Relaxed structures: Amm2 BaTiO3(010) on P63/mmc CaIn2P2(10-10)

3 cells of BaTiO3(010) on 1 of CaIn2P2(10-10), with [100] along [1-210]; the film is strained by +2.2% and +1.6% in the plane and −0.1% along its normal. The learned potential PET-MAD placed the film on the substrate, for up to three pairs of terminations. DFT then relaxed up to 6 Å on each side of the interface, with the rest of the substrate held and the rest of the film rigid, and the same atoms of each slab alone.

The interface (21 Ba, 14 Ca, 28 In, 63 O, 28 P and 21 Ti atoms), relaxed in r2SCAN+rVV10:
175
Lattice="4.0356 0 0 0 17.422 0 0 0 60.48" pbc="T T F"
In 4.032 11.68 7.497
In 0 14.463 7.483
P 2.015 10.34 8.185
P 2.017 15.808 8.174
Ca 4.033 0.169 9.518
Ca 4.033 8.543 9.518
P 2.014 1.776 10.546
P 2.016 6.936 10.541
In 2.015 11.673 10.567
In 2.017 14.475 10.56
In 4.032 2.977 11.635
In 4.035 5.742 11.632
P 4.033 10.515 11.712
P 4.034 15.623 11.711
Ca 2.016 0.076 12.878
Ca 2.015 8.633 12.875
P 0 1.789 14.054
P 0 6.922 14.054
In 0 11.677 14.054
In 0 14.456 14.054
In 2.018 2.966 15.218
In 2.018 5.745 15.218
P 2.018 10.5 15.218
P 2.018 15.633 15.218
Ca 0 0 16.383
Ca 0 8.711 16.383
P 2.018 1.789 17.548
P 2.018 6.922 17.548
In 2.018 11.677 17.548
In 2.018 14.456 17.548
In 0 2.966 18.713
In 0 5.745 18.713
P 0 10.5 18.713
P 0 15.633 18.713
Ca 2.018 0 19.878
Ca 2.018 8.711 19.878
P 0 1.789 21.043
P 0 6.922 21.043
In 0 11.677 21.043
In 0 14.456 21.043
In 2.018 2.966 22.208
In 2.018 5.745 22.208
P 2.018 10.5 22.208
P 2.018 15.633 22.208
Ca 0 0 23.373
Ca 0 8.711 23.373
P 2.018 1.789 24.538
P 2.018 6.922 24.538
In 2.018 11.677 24.538
In 2.018 14.456 24.538
In 0 2.966 25.703
In 0 5.745 25.703
P 0 10.5 25.703
P 0 15.633 25.703
Ca 2.019 8.774 26.883
Ca 2.017 17.344 27.026
P 0 1.798 27.988
P 0.002 6.952 27.993
In 0.002 11.649 28.105
In 4.032 14.495 28.16
In 2.018 2.911 29.145
In 2.02 5.747 29.081
P 2.02 10.531 29.219
P 2.014 15.535 29.346
Ca 0.004 8.878 30.302
Ca 4.027 16.724 31.137
P 2.013 1.446 31.322
P 2.024 7.064 31.434
In 0.007 5.484 31.762
In 4.031 2.742 32.174
O 4.001 16.567 33.429
O 0.028 11.129 33.711
O 0.023 5.565 33.914
Ba 2.067 0.996 34.733
Ba 2.023 12.572 34.704
Ba 2.067 6.9 34.851
O 1.97 15.354 34.942
O 1.968 3.851 34.967
Ti 0.128 4.139 35.019
O 2.066 9.639 34.976
Ti 0.009 9.962 34.996
Ti 0.084 15.661 34.958
O 4.031 13.917 36.144
O 4.021 2.333 36.214
O 0.03 8.132 36.248
O 4.033 16.946 36.233
O 0.048 11.125 36.384
O 0.012 5.262 36.488
O 1.975 0.965 37.649
Ti 0.103 1.162 37.647
Ti 3.953 12.765 37.642
Ba 2.067 3.961 37.749
O 1.993 6.803 37.712
Ti 0.117 6.949 37.685
Ba 2.051 9.748 37.748
O 2.093 12.614 37.65
Ba 2.03 15.569 37.712
O 0.012 2.399 39.028
O 0.031 14.042 39.005
O 0.014 8.235 39.064
O 0.007 16.921 39.132
O 0.018 5.332 39.188
O 0.028 11.148 39.158
Ba 2.04 1.081 40.517
O 2.039 3.886 40.516
Ti 0.024 4.085 40.517
Ba 2.04 6.888 40.517
O 2.039 9.694 40.516
Ti 0.024 9.892 40.517
Ba 2.04 12.695 40.517
O 2.039 15.501 40.516
Ti 0.024 15.699 40.517
O 0.023 5.284 41.908
O 0.023 11.091 41.908
O 0.023 16.898 41.908
O 0.021 2.381 41.955
O 0.021 8.189 41.955
O 0.021 13.996 41.955
O 2.039 0.983 43.346
Ti 0.024 1.181 43.348
Ba 2.04 3.985 43.348
O 2.039 6.79 43.346
Ti 0.024 6.988 43.348
Ba 2.04 9.792 43.348
O 2.039 12.597 43.346
Ti 0.024 12.796 43.348
Ba 2.04 15.599 43.348
O 0.023 2.38 44.739
O 0.023 8.188 44.739
O 0.023 13.995 44.739
O 0.021 5.285 44.786
O 0.021 11.092 44.786
O 0.021 16.9 44.786
Ba 2.04 1.081 46.179
O 2.039 3.886 46.178
Ti 0.024 4.085 46.179
Ba 2.04 6.888 46.179
O 2.039 9.694 46.178
Ti 0.024 9.892 46.179
Ba 2.04 12.695 46.179
O 2.039 15.501 46.178
Ti 0.024 15.699 46.179
O 0.021 2.381 47.617
O 0.023 5.284 47.569
O 0.021 8.189 47.617
O 0.023 11.091 47.569
O 0.021 13.996 47.617
O 0.023 16.898 47.569
O 1.993 0.985 49.025
Ti 0.108 1.156 49.03
Ba 2.057 3.944 48.971
O 1.993 6.792 49.025
Ti 0.108 6.963 49.03
Ba 2.057 9.751 48.971
O 1.993 12.599 49.025
Ti 0.108 12.771 49.03
Ba 2.057 15.558 48.971
O 0.009 5.303 50.317
O 0.009 11.11 50.317
O 0.009 16.917 50.317
O 0.018 2.318 50.471
O 0.018 8.125 50.471
O 0.018 13.932 50.471
O 2.037 3.804 51.819
Ti 0.027 4.209 51.752
O 2.037 9.611 51.819
Ti 0.027 10.016 51.752
O 2.037 15.419 51.819
Ti 0.027 15.823 51.752
Ba 2.053 1.054 51.901
Ba 2.053 6.862 51.901
Ba 2.053 12.669 51.901
O 0.025 5.452 52.955
O 0.025 11.259 52.955
O 0.025 17.067 52.955

The strained slab of Amm2 BaTiO3(010) alone (21 Ba, 63 O and 21 Ti atoms), relaxed in r2SCAN+rVV10:
105
Lattice="4.0356 0 0 0 17.422 0 0 0 33.6" pbc="T T F"
O 0.035 5.481 7.198
O 0.027 11.327 7.203
O 0.028 17.107 7.199
Ba 2.046 1.12 8.23
Ba 2.031 6.907 8.245
Ba 2.048 12.747 8.23
O 2.073 3.879 8.371
Ti 0.006 4.26 8.425
O 2.048 9.696 8.351
Ti 0.003 10.086 8.41
O 2.042 15.498 8.368
Ti 0.049 15.883 8.423
O 0.049 2.381 9.649
O 0.034 8.189 9.655
O 0.016 14 9.654
O 0.043 5.375 9.848
O 4.032 11.178 9.85
O 0.057 16.991 9.85
O 2.11 1.065 11.116
Ti 3.981 1.237 11.111
O 2.095 6.87 11.116
Ti 3.976 7.047 11.112
O 1.985 12.678 11.115
Ti 0.109 12.851 11.111
Ba 2.031 4.029 11.19
Ba 2.026 9.832 11.18
Ba 2.063 15.641 11.188
O 0.042 2.494 12.487
O 0.035 8.3 12.489
O 0.014 14.107 12.488
O 0.033 5.393 12.618
O 0.015 11.201 12.617
O 0.039 17.009 12.617
Ba 2.045 1.149 13.972
O 2.044 3.954 13.971
Ti 0.028 4.153 13.973
Ba 2.045 6.956 13.972
O 2.044 9.762 13.971
Ti 0.028 9.96 13.973
Ba 2.045 12.764 13.972
O 2.044 15.569 13.971
Ti 0.028 15.767 13.973
O 0.025 2.45 15.41
O 0.027 5.352 15.363
O 0.025 8.257 15.41
O 0.027 11.159 15.363
O 0.025 14.064 15.41
O 0.027 16.967 15.363
O 2.044 1.051 16.802
Ti 0.028 1.249 16.804
Ba 2.045 4.053 16.803
O 2.044 6.858 16.802
Ti 0.028 7.056 16.804
Ba 2.045 9.86 16.803
O 2.044 12.665 16.802
Ti 0.028 12.864 16.804
Ba 2.045 15.667 16.803
O 0.027 2.448 18.194
O 0.025 5.353 18.241
O 0.027 8.256 18.194
O 0.025 11.161 18.241
O 0.027 14.063 18.194
O 0.025 16.968 18.241
Ba 2.045 1.149 19.634
O 2.044 3.954 19.633
Ti 0.028 4.153 19.635
Ba 2.045 6.956 19.634
O 2.044 9.762 19.633
Ti 0.028 9.96 19.635
Ba 2.045 12.764 19.634
O 2.044 15.569 19.633
Ti 0.028 15.767 19.635
O 0.027 5.352 21.025
O 0.027 11.159 21.025
O 0.027 16.967 21.025
O 0.025 2.45 21.072
O 0.025 8.257 21.072
O 0.025 14.064 21.072
Ba 2.062 4.012 22.427
Ba 2.062 9.819 22.427
Ba 2.062 15.627 22.427
O 1.997 1.053 22.481
Ti 0.113 1.224 22.485
O 1.997 6.86 22.481
Ti 0.113 7.032 22.485
O 1.997 12.668 22.481
Ti 0.113 12.839 22.485
O 0.013 5.371 23.772
O 0.013 11.178 23.772
O 0.013 16.985 23.772
O 0.022 2.386 23.926
O 0.022 8.193 23.926
O 0.022 14 23.926
Ti 0.032 4.277 25.208
Ti 0.032 10.084 25.208
Ti 0.032 15.891 25.208
O 2.041 3.872 25.275
O 2.041 9.68 25.275
O 2.041 15.487 25.275
Ba 2.058 1.123 25.357
Ba 2.058 6.93 25.357
Ba 2.058 12.737 25.357
O 0.029 5.52 26.41
O 0.029 11.327 26.41
O 0.029 17.135 26.41
